Relaxed structures from a DFT study of one Co atom on free-standing pristine monolayer h-BN, at 6% biaxial tension

They can include metastable forms and reference structures, such as a clean host or a free molecule. Learned potentials proposed many of the starting structures, and made any amorphous part.

A slab (B36CoN36, net moment 1 μB), relaxed in r2SCAN+rVV10:
73
Lattice="15.8962 0 0 -7.9481 13.7665 0 0 0 14" pbc="T T F"
N 1.331 0.768 6.128
N 14.562 0.768 6.127
N 7.947 12.228 6.128
N 3.977 0.767 6.159
N 6.623 0.766 6.16
N 9.27 0.766 6.161
N 11.916 0.767 6.16
B 2.665 1.539 6.155
B 5.302 1.532 6.161
B 7.947 1.531 6.161
B 10.591 1.532 6.161
B 13.228 1.54 6.156
B -0.001 1.553 6.167
N -0.001 3.075 6.157
N 2.651 3.062 6.16
N 5.299 3.061 6.16
N 7.947 3.06 6.161
N 10.594 3.061 6.161
N 13.242 3.062 6.159
B -1.327 3.832 6.161
B 1.324 3.832 6.161
B 3.976 3.827 6.161
B 6.623 3.825 6.161
B 9.27 3.825 6.161
B 11.917 3.827 6.161
N -1.328 5.357 6.16
N 1.325 5.358 6.159
N 3.974 5.355 6.16
N 6.622 5.354 6.16
N 9.271 5.354 6.16
N 11.919 5.355 6.16
B -2.652 6.12 6.16
B -0.002 6.121 6.16
B 2.649 6.12 6.161
B 5.298 6.118 6.161
B 7.947 6.117 6.161
B 10.595 6.118 6.161
N -2.651 7.648 6.16
N -0.002 7.649 6.16
N 2.648 7.648 6.16
N 5.297 7.647 6.16
N 7.947 7.646 6.16
N 10.596 7.647 6.16
B -3.975 8.411 6.16
B -1.326 8.413 6.16
B 1.323 8.413 6.16
B 3.972 8.411 6.16
B 6.621 8.408 6.161
B 9.272 8.408 6.161
N -3.974 9.94 6.16
N -1.326 9.943 6.16
N 1.322 9.943 6.16
N 3.97 9.94 6.16
N 6.621 9.938 6.159
N 9.272 9.938 6.159
B -5.295 10.703 6.16
B -2.649 10.706 6.16
B -0.002 10.708 6.16
B 2.646 10.706 6.161
B 5.291 10.703 6.16
B 7.947 10.688 6.155
N -5.288 12.23 6.156
N -2.648 12.237 6.16
N -0.002 12.237 6.16
N 2.644 12.237 6.16
N 5.284 12.229 6.156
B -6.606 12.99 6.163
B -3.969 12.999 6.16
B -1.324 13.002 6.161
B 1.321 13.002 6.161
B 3.966 12.999 6.16
B 6.602 12.99 6.165
Co 15.875 0.032 7.873

A slab (B36CoN36, net moment 1 μB), relaxed in r2SCAN+rVV10:
73
Lattice="15.8962 0 0 -7.9481 13.7665 0 0 0 14" pbc="T T F"
N 9.253 9.945 6.13
N -5.311 12.251 6.13
N 7.922 12.251 6.13
N 1.305 0.791 6.158
N 3.958 0.778 6.162
N 6.606 0.776 6.164
N 9.253 0.776 6.164
N 11.901 0.776 6.164
N 14.549 0.778 6.163
B -0.02 1.548 6.163
B 2.631 1.548 6.163
B 5.283 1.543 6.164
B 7.93 1.541 6.164
B 10.577 1.541 6.165
B 13.224 1.543 6.165
N -0.021 3.073 6.163
N 2.631 3.073 6.163
N 5.281 3.071 6.164
N 7.929 3.07 6.164
N 10.578 3.07 6.164
N 13.226 3.071 6.164
B -1.345 3.836 6.164
B 1.305 3.837 6.164
B 3.956 3.836 6.164
B 6.605 3.834 6.164
B 9.253 3.833 6.165
B 11.902 3.834 6.165
N -1.344 5.364 6.164
N 1.305 5.365 6.164
N 3.955 5.364 6.164
N 6.604 5.363 6.164
N 9.253 5.362 6.164
N 11.903 5.363 6.164
B -2.668 6.127 6.164
B -0.019 6.129 6.164
B 2.63 6.129 6.164
B 5.279 6.127 6.164
B 7.928 6.124 6.165
B 10.579 6.124 6.165
N -2.666 7.656 6.163
N -0.019 7.658 6.163
N 2.629 7.658 6.163
N 5.277 7.656 6.163
N 7.928 7.654 6.162
N 10.579 7.654 6.163
B -3.987 8.419 6.163
B -1.342 8.422 6.164
B 1.305 8.423 6.164
B 3.953 8.422 6.164
B 6.598 8.419 6.163
B 9.253 8.404 6.159
N -3.98 9.945 6.158
N 6.591 9.945 6.158
N -1.34 9.952 6.163
N 1.305 9.953 6.163
N 3.951 9.953 6.163
B -5.298 10.707 6.166
B -2.662 10.715 6.163
B -0.017 10.718 6.164
B 2.628 10.718 6.164
B 5.273 10.715 6.163
B 7.909 10.706 6.167
N -2.664 12.249 6.162
N -0.018 12.248 6.164
N 2.629 12.248 6.164
N 5.275 12.249 6.162
B -6.643 13.035 6.166
B -3.977 13.022 6.158
B -1.34 13.014 6.164
B 1.305 13.013 6.164
B 3.95 13.014 6.164
B 6.587 13.022 6.159
Co 9.256 11.485 7.87

A slab (B36CoN36, net moment 1 μB), relaxed in r2SCAN+rVV10:
73
Lattice="15.8962 0 0 -7.9481 13.7665 0 0 0 14" pbc="T T F"
N 1.315 0.741 6.129
N -0.017 3.048 6.131
N 2.645 3.047 6.132
N 3.977 0.742 6.159
N 6.617 0.749 6.163
N 9.262 0.749 6.164
N 11.908 0.749 6.164
N 14.548 0.742 6.159
B -0.03 1.503 6.169
B 2.659 1.502 6.167
B 5.295 1.511 6.164
B 7.94 1.514 6.165
B 10.585 1.514 6.165
B 13.23 1.511 6.164
N 5.292 3.045 6.163
N 7.939 3.044 6.165
N 10.586 3.044 6.165
N 13.232 3.045 6.163
B -1.352 3.818 6.159
B 1.314 3.832 6.167
B 3.98 3.818 6.16
B 6.617 3.81 6.165
B 9.262 3.809 6.165
B 11.907 3.81 6.165
N -1.339 5.341 6.163
N 3.967 5.341 6.163
N 6.615 5.339 6.165
N 9.262 5.339 6.165
N 11.91 5.339 6.164
N 1.314 5.353 6.159
B -2.663 6.106 6.165
B -0.011 6.111 6.164
B 2.64 6.11 6.164
B 5.292 6.106 6.165
B 7.939 6.104 6.165
B 10.586 6.104 6.165
N -2.661 7.634 6.164
N -0.012 7.636 6.164
N 2.64 7.636 6.164
N 5.29 7.633 6.165
N 7.938 7.632 6.165
N 10.587 7.632 6.165
B -3.985 8.397 6.165
B -1.336 8.399 6.165
B 1.314 8.4 6.164
B 3.965 8.399 6.165
B 6.614 8.397 6.165
B 9.262 8.396 6.165
N -3.984 9.925 6.164
N -1.335 9.927 6.164
N 1.314 9.928 6.164
N 3.964 9.927 6.164
N 6.613 9.925 6.165
N 9.262 9.925 6.164
B -5.308 10.687 6.165
B -2.659 10.69 6.165
B -0.01 10.692 6.165
B 2.639 10.692 6.165
B 5.288 10.69 6.165
B 7.937 10.687 6.165
N -5.308 12.217 6.162
N -2.657 12.219 6.163
N -0.01 12.221 6.164
N 2.638 12.221 6.164
N 5.286 12.218 6.163
N 7.937 12.217 6.163
B -6.634 12.967 6.159
B -3.978 12.982 6.163
B -1.333 12.985 6.164
B 1.314 12.986 6.165
B 3.962 12.985 6.165
B 6.607 12.982 6.164
Co 1.314 2.275 7.871

A slab (B36CoN36, net moment 3 μB), relaxed in r2SCAN+rVV10:
73
Lattice="15.8962 0 0 -7.9481 13.7665 0 0 0 14" pbc="T T F"
N 14.325 0.498 6.61
N 9.244 0.743 6.609
N 11.845 0.706 6.602
N 6.63 0.768 6.617
B 13.192 1.426 6.633
B 7.949 1.524 6.612
B 10.567 1.496 6.61
B 5.339 1.555 6.634
N 7.973 3.049 6.611
N 10.612 3.028 6.621
N 5.351 3.094 6.618
B 6.66 3.829 6.609
B 9.297 3.8 6.615
B 11.954 3.785 6.638
B 4.058 3.928 6.615
N 9.294 5.324 6.614
N 11.94 5.327 6.628
N -1.324 5.398 6.636
N 4.023 5.428 6.592
N 6.652 5.351 6.603
N 1.375 5.485 6.613
B -2.653 6.123 6.623
B 5.33 6.136 6.595
B 7.967 6.089 6.607
B 10.613 6.08 6.618
B 0.005 6.178 6.622
B 2.689 6.196 6.595
N -2.661 7.646 6.615
N 5.295 7.634 6.595
N 7.95 7.603 6.605
N 10.602 7.607 6.613
N -0.019 7.682 6.61
N 2.643 7.683 6.595
B 9.27 8.349 6.609
B -3.985 8.383 6.614
B -1.352 8.426 6.613
B 1.302 8.432 6.602
B 3.955 8.399 6.594
B 6.607 8.352 6.599
N 6.568 9.844 6.599
N -3.992 9.909 6.614
N -1.363 9.95 6.614
N 1.278 9.941 6.603
N 3.913 9.891 6.593
N 9.252 9.861 6.611
B -5.313 10.629 6.609
B 5.215 10.603 6.587
B 7.882 10.553 6.614
B -2.685 10.706 6.62
B -0.045 10.71 6.61
B 2.592 10.68 6.597
N 7.843 12.035 6.586
N 5.151 12.085 6.57
N -5.324 12.16 6.63
N -2.689 12.246 6.635
N -0.047 12.231 6.613
N 2.573 12.198 6.597
B 6.397 12.832 6.559
B 3.877 12.935 6.589
B -1.354 13.009 6.623
B 1.272 12.986 6.607
N 4.027 0.812 6.702
N 13.284 3.022 6.669
N 2.772 3.241 6.681
B -1.304 3.887 6.707
B 1.436 4.023 6.703
B -6.699 12.66 6.707
B -3.993 13.029 6.671
N 0.102 3.336 6.838
B 2.835 1.737 6.911
B 0.449 2.037 7.244
Co 0.107 0.249 7.345
N 1.601 1.307 7.442
